Relaxed point defects in ScCu4Ag (F-43m)

Each is one defect in a periodic cell, named by the atoms that it adds and removes. Nearby atoms may have rearranged, and its site needn't be the most stable one. Unless it was free, the lattice is the bulk crystal's, which may come from another functional.

One Cu vacancy (Ag8Cu31Sc8), relaxed in r2SCAN:
47
Lattice="6.9286 0 -6.9286 -6.9286 -6.9286 0 0 6.9286 -6.9286" pbc="T T T"
Sc 3.452 3.452 -13.854
Sc 0.009 0.009 -13.848
Ag 1.731 1.731 -12.126
Ag 5.196 5.196 -12.121
Cu 0.851 -0.871 -11.255
Cu -0.871 0.851 -11.255
Cu 4.337 2.631 -11.226
Cu 2.631 4.337 -11.226
Sc 3.452 0.003 -10.405
Sc 0.003 3.452 -10.405
Cu -0.89 -0.89 -9.535
Cu 0.863 0.863 -9.531
Cu 2.631 2.631 -9.52
Ag 1.727 -1.732 -8.66
Ag -1.732 1.727 -8.66
Ag 5.196 1.736 -8.661
Ag 1.736 5.196 -8.661
Cu 0.851 -4.326 -7.799
Cu -0.89 -2.607 -7.819
Cu -2.607 -0.89 -7.819
Cu 4.318 -0.869 -7.798
Cu -4.326 0.851 -7.799
Cu 2.608 0.871 -7.798
Cu 0.871 2.608 -7.798
Cu -0.869 4.318 -7.798
Sc -3.463 -3.463 -6.912
Sc -0.006 -0.006 -6.934
Cu -0.871 -4.326 -6.077
Cu 0.863 -2.602 -6.065
Cu -4.326 -0.871 -6.077
Cu 2.608 -0.869 -6.058
Cu -2.602 0.863 -6.065
Cu 4.322 0.867 -6.062
Cu -0.869 2.608 -6.058
Cu 0.867 4.322 -6.062
Ag -1.732 -1.732 -5.201
Ag 1.73 1.73 -5.199
Cu -2.598 -4.325 -4.325
Cu -4.325 -2.598 -4.325
Cu 0.871 -0.869 -4.32
Cu -0.869 0.871 -4.32
Sc -3.463 -6.912 -3.463
Sc -6.912 -3.463 -3.463
Cu -4.325 -4.325 -2.598
Cu -2.599 -2.599 -2.599
Cu -0.869 -0.869 -2.611
Cu 0.867 0.867 -2.606
